Relaxed point defects in TaN3Be3 (P63/mmc)

Each is one defect in a periodic cell, named by the atoms that it adds and removes. Nearby atoms may have rearranged, and its site needn't be the most stable one. Unless it was free, the lattice is the bulk crystal's, which may come from another functional.

One N vacancy (Be72N71Ta24, net moment 1 μB), relaxed in r2SCAN:
167
Lattice="-8.7625 -5.059 0 8.7625 -5.059 0 0 0 14.9478" pbc="T T T"
N -0.018 -5.054 0.003
N 5.859 -5.054 0.003
N 2.921 -4.935 0.073
Be 1.268 -4.092 0.432
Be 4.573 -4.092 0.432
Be 1.526 -9.19 0.537
Be -4.447 -4.131 0.537
Be -1.458 -9.263 0.577
Be -2.91 -6.723 0.572
Be -1.463 -4.204 0.577
Be -0.011 -1.664 0.572
Be 1.292 -7.467 1.613
Be 4.549 -7.467 1.613
Be -4.492 -7.475 1.705
Be -1.382 -7.525 1.713
Be -0.021 -5.192 1.699
Be 5.862 -5.192 1.699
Be -5.842 -5.142 1.705
Be 2.921 -5.05 1.734
Be -1.539 -2.466 1.713
Be 1.571 -2.416 1.705
N 1.447 -4.197 2.22
N 4.394 -4.197 2.22
N -1.535 -9.225 2.286
N 1.541 -9.181 2.265
N -2.944 -6.808 2.286
N -5.842 -6.725 2.349
N -1.386 -4.166 2.286
N -4.462 -4.122 2.265
N 0.023 -1.749 2.286
N -0.044 -6.73 2.352
N -2.877 -1.671 2.352
Ta -0.003 -8.45 3.718
Ta 2.921 -8.37 3.694
Ta -1.515 -5.865 3.729
Ta 7.357 -5.865 3.729
Ta -7.335 -5.847 3.722
Ta -4.349 -5.847 3.722
Ta -2.918 -3.391 3.718
Ta 0.018 -3.362 3.729
Ta 5.824 -3.362 3.729
Ta 1.449 -5.893 3.752
Ta 4.392 -5.893 3.752
Ta 2.921 -3.403 3.767
N -5.842 -6.715 5.107
N -0.019 -6.743 5.119
N -2.902 -1.684 5.119
N -1.533 -9.221 5.17
N 1.531 -9.207 5.164
N -2.931 -6.802 5.171
N 2.921 -6.794 5.183
N -1.389 -4.162 5.17
N -4.453 -4.148 5.164
N 1.407 -4.142 5.197
N 4.434 -4.142 5.197
N 0.01 -1.743 5.171
Be -4.487 -7.502 5.75
Be -1.367 -7.525 5.739
Be 1.36 -7.519 5.742
Be 4.482 -7.519 5.742
Be 0.005 -5.163 5.741
Be 5.836 -5.163 5.741
Be -5.842 -5.136 5.724
Be -1.554 -2.466 5.739
Be 1.566 -2.443 5.75
Be -1.487 -9.251 6.889
Be 1.483 -9.246 6.886
Be -2.921 -6.755 6.89
Be 2.921 -6.754 6.885
Be -4.404 -4.187 6.886
Be -1.434 -4.192 6.889
Be 1.435 -4.182 6.895
Be 4.406 -4.182 6.895
Be -0.001 -1.696 6.89
N -0.001 -10.105 7.461
N -4.382 -7.57 7.472
N -1.465 -7.578 7.466
N 1.459 -7.576 7.468
N 4.382 -7.576 7.468
N -5.842 -5.042 7.459
N -2.92 -5.046 7.461
N 0.001 -5.048 7.469
N 2.921 -5.044 7.476
N 5.84 -5.048 7.469
N -1.456 -2.519 7.466
N 1.461 -2.511 7.472
Be -0.001 -8.394 8.054
Be -7.277 -5.904 8.053
Be -4.406 -5.904 8.053
Be -1.433 -5.908 8.056
Be 1.443 -5.902 8.059
Be 4.398 -5.902 8.059
Be 7.274 -5.908 8.056
Be -2.92 -3.335 8.054
Be 2.921 -3.336 8.061
Be -4.279 -7.636 9.208
Be -1.562 -7.643 9.209
Be 1.563 -7.637 9.206
Be 4.278 -7.637 9.206
Be -5.842 -4.928 9.203
Be 0.003 -4.938 9.211
Be 5.838 -4.938 9.211
Be -1.359 -2.584 9.209
Be 1.358 -2.577 9.208
N -2.925 -8.428 9.825
N -0.004 -8.353 9.756
N 2.921 -8.424 9.822
N -7.239 -5.93 9.753
N -4.444 -5.93 9.753
N -1.392 -5.935 9.759
N 1.4 -5.934 9.763
N 4.441 -5.934 9.763
N 7.233 -5.935 9.759
N 0.004 -3.369 9.825
N -2.917 -3.294 9.756
N 2.921 -3.291 9.76
Ta 1.416 -9.292 11.203
Ta -5.842 -6.735 11.203
Ta -2.918 -6.697 11.205
Ta 0.005 -6.746 11.214
Ta 2.921 -6.701 11.218
Ta 5.836 -6.746 11.214
Ta -4.337 -4.233 11.203
Ta -1.489 -4.239 11.211
Ta 1.505 -4.235 11.215
Ta 4.337 -4.235 11.215
Ta 7.331 -4.239 11.211
Ta -0.003 -1.638 11.205
N -0.023 -8.371 12.634
N -7.244 -5.924 12.646
N -4.44 -5.924 12.646
N -5.842 -3.375 12.583
N 0.015 -3.38 12.597
N 5.826 -3.38 12.597
N -2.899 -3.312 12.634
N -1.391 -5.944 12.65
N 1.426 -5.943 12.683
N 4.415 -5.943 12.683
N 2.921 -3.281 12.673
N -1.531 -0.885 12.65
Be -1.582 -7.652 13.214
Be 1.556 -7.661 13.237
Be -4.29 -7.62 13.189
Be 0.06 -4.98 13.229
Be 5.781 -4.98 13.229
Be -5.842 -4.933 13.205
Be -4.477 -2.602 13.237
Be -1.339 -2.593 13.214
Be 1.369 -2.561 13.189
Be -0.019 -8.41 14.344
Be -7.317 -5.871 14.342
Be -4.367 -5.871 14.342
Be -1.431 -5.909 14.345
Be 7.273 -5.909 14.345
Be -2.903 -3.351 14.344
Be 2.921 -3.268 14.4
Be 1.604 -6.016 14.464
Be 4.237 -6.016 14.464
N -1.487 -7.583 14.945
N 1.363 -7.638 14.906
N -4.368 -7.537 14.935
N -2.899 -5.064 14.938
N 8.74 -5.064 14.938
N -5.842 -5.048 14.932
N -4.284 -2.579 14.906
N -1.435 -2.524 14.945
N 1.447 -2.478 14.935
